Relaxed structures from a DFT study of interstitial H near the interface of Hf0.5Zr0.5O2/SiO2 on Si(001)

They can include metastable forms and reference structures, such as a clean host or a free molecule. Learned potentials proposed many of the starting structures, and made any amorphous part.

A periodic cell (H9Hf34O260Si244Zr32, charge +1), relaxed in HSE06:
579
Lattice="10.8885 10.8885 0 -10.8885 10.8885 0 1.0861 -0.355 38.0228" pbc="T T T"
O -8.006 13.597 0.139
O -2.555 8.102 0.213
O 2.867 13.605 0.152
O -2.553 18.986 0.206
Si -1.412 9.253 0.278
Si -6.831 14.719 0.298
Si 4.043 14.729 0.296
Si -1.415 20.144 0.27
Si 1.617 1.72 0.428
Si 2.023 7.049 0.382
Si -6.767 9.38 0.445
Si 4.122 9.383 0.44
Si 1.614 12.603 0.431
Si 2.021 17.936 0.389
Si -3.67 6.961 0.513
Si -3.674 17.854 0.512
Si -1.698 3.563 0.627
Si 7.518 12.674 0.59
Si -3.357 12.677 0.674
Si -1.694 14.452 0.657
Si 0.261 8.139 1.559
Si -8.045 10.935 1.637
Si 2.845 10.934 1.637
Si 0.257 19.031 1.556
Si 3.044 5.45 1.718
Si 8.495 10.894 1.724
Si -5.208 13.666 1.704
Si 5.684 13.662 1.67
Si 3.041 16.34 1.727
Si -2.562 5.375 1.814
Si -5.237 8.183 1.762
Si 5.649 8.187 1.761
Si -2.376 10.879 1.76
Si -2.565 16.272 1.821
Si 0.119 2.755 1.859
Si 0.126 13.637 1.873
Si -1.087 6.786 3.008
Si -9.349 9.528 3.01
Si 1.542 9.527 3.011
Si -6.611 12.257 3.005
Si 4.285 12.262 2.992
Si -1.086 17.68 3.01
Si 1.576 4.15 3.073
Si -6.534 6.792 3.138
Si 4.356 6.791 3.134
Si -3.842 9.555 3.072
Si 7.048 9.565 3.06
Si 1.577 15.041 3.082
Si -1.089 1.284 3.196
Si -3.952 4.1 3.168
Si -1.078 12.172 3.219
Si -3.949 14.999 3.185
Si -2.525 2.701 4.441
Si 0.229 5.481 4.448
Si -7.964 8.184 4.394
Si -2.468 8.152 4.388
Si 2.925 8.182 4.393
Si -5.245 10.907 4.401
Si 5.644 10.911 4.394
Si -7.952 13.624 4.394
Si 2.944 13.622 4.391
Si -2.47 19.049 4.383
Si -5.232 5.46 4.547
Si -10.62 10.832 4.505
Si 0.279 10.826 4.517
Si -2.523 13.59 4.451
Si 0.227 16.372 4.45
Si -5.236 16.356 4.555
Si -1.143 4.085 5.778
Si 4.262 4.077 5.815
Si -3.819 6.826 5.816
Si 1.581 6.839 5.788
Si -6.593 9.536 5.772
Si -1.139 9.49 5.808
Si 4.298 9.538 5.768
Si -3.894 12.247 5.792
Si 6.996 12.248 5.787
Si -9.274 12.255 5.799
Si 1.624 12.256 5.802
Si -1.142 14.977 5.784
Si 4.265 14.965 5.814
Si -3.819 17.723 5.816
Si 1.58 17.729 5.789
Si -1.14 20.383 5.805
Si 0.223 2.725 7.141
Si 2.921 5.469 7.146
Si -5.215 8.186 7.146
Si 5.673 8.19 7.148
Si -2.513 10.881 7.123
Si 8.375 10.883 7.122
Si -5.24 13.614 7.149
Si 0.227 13.613 7.141
Si 5.651 13.613 7.148
Si 2.922 16.357 7.144
Si -2.482 5.441 7.173
Si 0.22 8.152 7.175
Si -7.926 10.902 7.169
Si 2.968 10.901 7.171
Si -2.484 16.334 7.173
Si 0.219 19.043 7.173
Si -1.163 1.36 8.483
Si -3.877 4.078 8.505
Si 1.57 4.112 8.498
Si -6.583 6.807 8.498
Si -1.133 6.802 8.544
Si 4.305 6.808 8.498
Si -9.307 9.527 8.506
Si -3.851 9.544 8.509
Si 1.583 9.526 8.505
Si 7.038 9.547 8.51
Si -1.161 12.248 8.482
Si -6.564 12.264 8.531
Si 4.328 12.265 8.532
Si -3.878 14.969 8.505
Si 1.572 15.002 8.498
Si -1.133 17.694 8.544
Si 2.963 2.783 9.844
Si 0.18 10.866 9.834
Si 11.067 10.867 9.835
Si 2.964 13.671 9.844
Si -5.23 5.444 9.867
Si 0.22 5.44 9.894
Si 5.658 5.445 9.867
Si -7.926 8.179 9.865
Si -2.511 8.175 9.884
Si 2.963 8.18 9.866
Si 8.377 8.177 9.885
Si -5.184 10.91 9.877
Si 5.707 10.912 9.879
Si -2.53 13.594 9.861
Si 8.359 13.594 9.863
Si 0.221 16.329 9.893
Si 1.57 1.378 11.078
Si 1.571 12.266 11.077
Si -1.194 4.084 11.203
Si -3.892 6.816 11.224
Si 1.595 6.821 11.224
Si 6.997 6.817 11.224
Si -6.524 9.533 11.204
Si 4.365 9.534 11.204
Si -1.194 14.973 11.201
Si 1.595 17.709 11.224
Si 4.325 4.105 11.276
Si -1.173 9.538 11.269
Si 9.716 9.539 11.271
Si -3.852 12.247 11.293
Si 7.037 12.247 11.296
Si 4.326 14.993 11.277
Si 0.182 2.653 12.438
Si -7.912 10.973 12.406
Si 2.977 10.974 12.406
Si 0.183 13.542 12.436
Si -2.542 5.465 12.578
Si 2.975 5.517 12.611
Si -5.198 8.181 12.638
Si 0.229 8.174 12.583
Si 5.691 8.181 12.637
Si -2.542 16.353 12.577
Si 2.975 16.406 12.611
Si 0.229 19.062 12.583
Si -2.548 10.85 12.702
Si 8.341 10.85 12.704
Si -5.202 13.619 12.662
Si 5.687 13.62 12.664
Si 1.538 4.045 13.709
Si -9.212 9.606 13.748
Si 1.676 9.607 13.747
Si 1.538 14.933 13.708
Si -1.151 6.82 13.933
Si -6.602 12.205 13.931
Si -1.095 12.214 13.931
Si 4.287 12.205 13.932
Si 9.794 12.214 13.934
Si -1.152 17.708 13.933
Si -3.868 15.016 14.027
Si 7.02 15.016 14.029
Si -6.628 6.925 14.055
Si 4.261 6.925 14.053
Si -3.876 9.481 14.154
Si 7.012 9.481 14.155
Si 2.629 2.522 15.068
Si 0.052 5.183 15.066
Si 2.629 13.411 15.068
Si 0.052 16.07 15.065
Si 0.571 0.189 15.165
Si -2.156 2.974 15.191
Si -7.6 8.782 15.222
Si 3.288 8.781 15.221
Si -5.782 10.406 15.233
Si 5.106 10.405 15.233
Si 0.572 11.078 15.164
Si -2.156 13.862 15.189
Si -5.025 5.773 15.32
Si 5.863 5.773 15.318
Si 8.248 7.849 15.47
Si -2.64 7.85 15.47
O 1.573 1.399 15.605
O 1.572 12.288 15.605
O -1.04 4.088 15.672
O -1.04 14.975 15.671
O -3.816 6.769 15.776
O 7.072 6.767 15.776
H 0.837 5.807 16.154
H 0.837 16.695 16.152
O 3.051 3.335 16.411
O 3.053 14.224 16.41
O -2.715 13.101 16.525
O 8.173 13.103 16.527
O 0.331 10.259 16.567
H -5.501 10.833 16.634
H 5.386 10.831 16.634
O 0.33 21.147 16.568
O 5.128 5.41 16.727
O 2.507 8.664 16.692
O 5.133 16.298 16.731
O 2.509 19.556 16.694
O -1.971 8.112 16.959
O -1.972 19.001 16.958
Si 1.302 9.375 17.536
Si 1.302 20.264 17.538
O -4.41 14.454 17.926
O 6.477 14.45 17.934
Si 2.586 3.4 17.955
O -0.846 5.944 18.003
Si -3.023 13.628 18.019
Si 7.867 13.628 18.022
Si 2.588 14.29 17.954
O -0.847 16.832 17.998
O 1.07 4.009 18.085
Si 5.312 4.661 18.134
O 1.071 14.897 18.083
Si 5.315 15.55 18.138
Si -1.09 7.533 18.2
O 0.349 8.268 18.229
Si -1.089 18.421 18.198
O 0.35 19.154 18.226
O -1.663 3.507 18.506
O -1.663 14.394 18.503
O 3.825 4.22 18.635
Si -0.384 4.523 18.644
O -8.237 12.811 18.578
O 2.654 12.812 18.577
O 3.825 15.111 18.636
Si -0.385 15.411 18.639
O -8.913 10.276 18.703
O 1.98 10.275 18.7
O -3.413 12.419 18.991
O 7.482 12.415 18.992
O -4.959 5.59 19.317
O 5.925 5.59 19.314
Si -8.832 11.666 19.527
Si 2.059 11.665 19.524
O -1.857 7.774 19.641
O -1.854 18.661 19.64
O 0.55 1.267 19.908
O 0.552 12.152 19.905
O -4.242 10.116 20
O 6.647 10.117 20.004
O -0.169 4.762 20.222
O -0.171 15.651 20.217
Si -3.365 11.467 20.278
Si 7.523 11.469 20.283
O -1.777 11.155 20.485
O 9.111 11.159 20.498
Si -4.519 5.228 20.832
Si -4.528 16.115 20.829
O -7.964 11.513 20.877
O 2.926 11.512 20.875
Si -0.505 1.046 21.082
O -3.07 4.594 21.124
Si -0.507 11.93 21.075
O -3.077 15.482 21.12
Si -1.684 8.021 21.236
Si -1.683 18.908 21.235
Hf -4.893 8.828 21.319
Hf 5.992 8.829 21.32
O -4.54 6.699 21.532
O 6.342 6.698 21.53
O -5.615 15.08 21.476
O 5.282 15.081 21.479
O -0.516 8.979 21.623
O -0.517 19.868 21.625
O 3.255 5.797 21.721
O -3.825 12.136 21.667
O 7.057 12.139 21.668
O 3.259 16.685 21.718
Zr -1.165 4.499 21.833
Zr -1.171 15.384 21.823
O -0.856 2.434 21.918
O 4.147 8.273 21.95
O -0.861 13.319 21.908
O -6.737 8.272 21.953
O -3.033 8.595 22.043
O 7.854 8.59 22.039
O -1.556 6.621 22.102
O -1.554 17.507 22.1
O 2.842 3.188 22.205
Si 3.885 4.401 22.237
O 1.555 7.724 22.204
O 2.849 14.077 22.203
Si 3.893 15.291 22.237
O 1.559 18.614 22.201
O 0.157 0.312 22.371
Si 3.02 7.22 22.428
O 0.15 11.197 22.368
Si 3.023 18.107 22.427
O -5.451 10.279 22.618
O 5.436 10.278 22.62
Hf -7.766 11.968 22.782
Hf 3.122 11.968 22.78
O 0.391 4.823 23.19
Zr 0.695 9.261 23.158
O 0.387 15.706 23.176
Zr 0.697 20.152 23.158
O -8.294 10.009 23.315
O 2.592 10.009 23.313
Zr -3.308 6.662 23.361
Zr -3.312 17.548 23.354
Hf -4.312 11.775 23.556
Hf 6.578 11.773 23.559
O -6.017 12.834 23.601
O 4.87 12.829 23.603
O 1.588 1.856 23.766
O 1.584 12.747 23.755
O 3.84 4.621 23.896
O -4.425 5.046 23.88
O 3.844 15.51 23.895
O -4.429 15.929 23.873
Hf -0.455 1.582 23.974
O -2.037 4.906 23.981
Hf -0.457 12.474 23.962
O -2.484 12.903 24.036
O 8.406 12.896 24.041
O -2.041 15.793 23.973
O 3.34 7.233 24.1
O -5.012 7.633 24.108
O 5.873 7.634 24.102
O 3.342 18.117 24.098
Hf 1.841 3.861 24.22
Zr -6.445 9.225 24.166
Zr 4.439 9.23 24.17
Hf 1.844 14.752 24.206
O 0.577 7.867 24.725
O 0.58 18.755 24.718
Zr -0.467 6.057 24.78
O -2.173 7.472 24.835
O -0.259 10.678 24.793
O 10.632 10.669 24.791
Zr -0.464 16.95 24.755
O -2.172 18.367 24.818
O -4.646 10.19 24.939
O 6.226 10.194 24.944
Hf 5.03 5.952 25.033
Hf 5.033 16.84 25.044
O -7.174 11.236 25.142
O 3.694 11.241 25.146
Zr -3.38 14.537 25.067
Zr 7.506 14.535 25.072
O 0.107 3.094 25.307
O 0.105 13.985 25.297
O 1.38 5.512 25.503
O 1.377 16.397 25.486
O -4.323 12.607 25.561
O 6.562 12.608 25.56
Zr -6.36 13.111 25.758
Zr 4.526 13.111 25.756
O 2.701 3.04 25.948
O 2.695 13.933 25.939
O -5.305 14.941 25.991
O 5.581 14.939 25.991
Hf 2.145 7.349 26.068
O -7.189 8.789 26.078
O 3.696 8.799 26.088
Hf 2.144 18.229 26.065
O -4.196 6.305 26.39
O 6.701 6.3 26.369
O 3.757 6.069 26.571
O -2.261 9.778 26.585
O 8.62 9.786 26.572
O -1.103 16.912 26.638
O 3.749 16.949 26.574
O -1.104 6.032 26.665
Hf -2.588 7.602 26.839
Hf 8.299 7.615 26.818
Hf -0.351 10.469 26.832
Hf 10.535 10.464 26.835
Zr -4.053 10.666 26.798
Zr 6.826 10.667 26.808
O 1.463 0.801 26.926
O 1.266 9.153 26.944
O 1.462 11.7 26.948
O 1.275 20.034 26.936
O -2.906 3.778 26.973
Zr -7.865 10.489 26.967
Zr 3.025 10.499 26.981
O -2.908 14.647 26.978
O -0.949 1.491 27.124
O -0.95 12.387 27.117
Hf 0.924 2.74 27.204
Hf 0.924 13.638 27.184
O -6.181 11.816 27.408
O 4.705 11.821 27.402
O -4.37 8.844 27.631
O 6.531 8.827 27.62
Zr -4.4 15.851 27.93
Zr -4.395 4.953 27.952
O 1.896 6.91 28.114
O -0.932 7.945 28.116
O 1.872 17.767 28.105
O -0.921 18.839 28.073
O -3.62 12.067 28.235
O 7.267 12.062 28.228
O -0.502 3.946 28.264
O -0.506 14.834 28.267
O 2.243 3.792 28.384
Hf -2.011 13.417 28.442
O 2.237 14.652 28.393
Hf 8.871 13.421 28.453
O -5.967 14.569 28.531
O 4.902 14.591 28.525
Zr 3.346 5.506 28.559
O -2.87 6.199 28.613
Zr 3.345 16.37 28.56
O -2.859 17.085 28.588
Hf -0.937 5.884 28.821
Hf -0.923 16.793 28.772
O -5.699 6.433 28.92
O 5.204 6.427 28.91
O 10.615 10.346 28.931
O -0.288 10.368 28.933
O -8.112 9.711 28.954
O 2.747 9.735 28.981
Zr 0.821 19.423 29.05
Zr 0.803 8.538 29.059
Zr -5.305 12.775 29.246
Zr 5.6 12.808 29.255
O 0.909 1.887 29.434
Hf -5.121 8.356 29.458
Hf 5.784 8.352 29.455
O 0.861 12.783 29.477
O -3.577 14.424 29.484
O 7.289 14.372 29.479
O -5.492 10.493 29.714
O 5.41 10.48 29.686
O -7.158 12.412 29.978
O 3.729 12.411 29.956
O 0.184 6.945 30.196
O 0.156 17.843 30.183
Hf 2.344 2.985 30.264
O 9.247 12.773 30.337
Hf 2.344 13.861 30.287
O 2.895 5.113 30.445
O -1.714 12.776 30.381
O 2.874 15.982 30.446
O 7.382 8.219 30.461
O -3.517 8.253 30.466
Hf -7.288 10.372 30.598
Hf 3.634 10.386 30.595
Zr -0.008 11.391 30.657
Zr 10.874 11.389 30.653
O -1.343 4.666 30.833
O -1.346 15.547 30.859
O -6.46 8.502 30.985
O 4.437 8.497 30.977
O 0.821 9.383 30.983
O 0.896 20.255 30.966
O -5.004 13.375 31.347
O 5.844 13.396 31.324
Zr -2.959 14.228 31.396
Zr 7.915 14.142 31.484
O 1.952 0.853 31.678
O 1.06 3.695 31.728
O 1.961 11.743 31.675
O 1.054 14.57 31.76
Si -0.307 4.499 32.048
Si -3.171 8.39 32.028
Si 7.722 8.434 32.021
O 3.509 3.402 32.136
O 3.507 14.27 32.14
Si -0.304 15.382 32.078
O -3.81 4.947 32.178
Hf 0.278 7.859 32.231
O -3.808 15.846 32.178
Hf 0.275 18.757 32.222
O 2.403 7.228 32.337
O -1.712 7.838 32.277
O 2.403 18.097 32.332
O -1.711 18.758 32.282
O 7.473 9.98 32.391
O 9.883 11.014 32.366
O -0.986 11.108 32.44
Zr 2.504 5.201 32.547
O -3.371 9.942 32.457
Si -6.084 13.482 32.566
Si 4.831 13.488 32.597
Zr 2.52 16.07 32.563
O 0.35 5.814 32.704
O 7.814 12.614 32.718
O 0.339 16.707 32.713
O -7.686 9.838 32.78
O 3.212 9.845 32.766
O -3.12 12.562 32.846
O -4.373 7.599 32.856
O 6.526 7.623 32.86
O -6.64 11.999 32.937
Hf -6.832 7.956 33.04
Hf 4.071 7.972 33.035
Si 8.414 11.155 33.016
O 4.261 12.005 32.957
O 4.759 5.972 33.054
Si -2.411 11.051 33.121
Si -8.156 11.358 33.067
Si 2.749 11.368 33.069
O 4.743 16.852 33.051
O -1.091 3.595 33.173
Si -4.501 5.949 33.203
Si 6.398 5.983 33.201
O -1.112 14.467 33.189
H -3.841 12.763 33.461
O -5.392 14.112 33.911
O 5.43 14.199 33.934
O 0.269 8.732 34.014
O 0.304 19.599 34.016
O 1.933 0.79 34.393
O 1.934 11.673 34.392
O 2.465 5.239 34.5
O 2.447 16.12 34.512
O -3.69 5.847 34.61
O 8.266 10.965 34.634
O -3.68 16.73 34.602
O -2.596 10.917 34.724
Si -0.877 3.442 34.831
Si -0.874 14.315 34.849
O 3.431 7.653 34.892
O 3.421 18.531 34.898
O 0.655 2.896 35.174
O 0.647 13.768 35.185
O -1.621 7.461 35.342
O 8.829 13.386 35.349
O -1.611 18.338 35.335
O 3.522 2.517 35.397
O -1.245 4.91 35.383
O -2.051 13.346 35.363
O 3.503 13.412 35.42
O -1.261 15.774 35.403
Si 1.978 1.95 35.534
Si 2.467 6.493 35.527
Si -0.132 8.146 35.456
Si 1.98 12.826 35.543
Si -5.747 13.648 35.467
Si 5.126 13.682 35.468
Si 2.459 17.372 35.539
Si -0.124 19.029 35.455
Si -2.393 6.057 35.58
O -4.621 12.434 35.573
O 6.225 12.471 35.603
Si -2.39 16.945 35.584
Si 7.833 12.138 35.658
O 0.956 7.005 35.795
Si -3.018 12.102 35.752
O 0.95 17.881 35.821
O -0.078 9.221 36.7
O -5.403 14.643 36.703
O 5.446 14.685 36.711
O -0.076 20.108 36.694
O 1.907 1.259 36.991
O 2.889 5.924 36.985
O 1.895 12.13 37
O 2.891 16.807 36.995
O -3.01 5.997 37.077
O -3.018 16.889 37.075
O -2.723 11.669 37.244
O 8.166 11.686 37.158
H -0.142 3.63 37.315
H -5.036 9.599 37.255
H 5.854 9.602 37.253
H -0.163 14.485 37.326
O -6.765 7.898 37.988
O 4.124 7.899 37.983
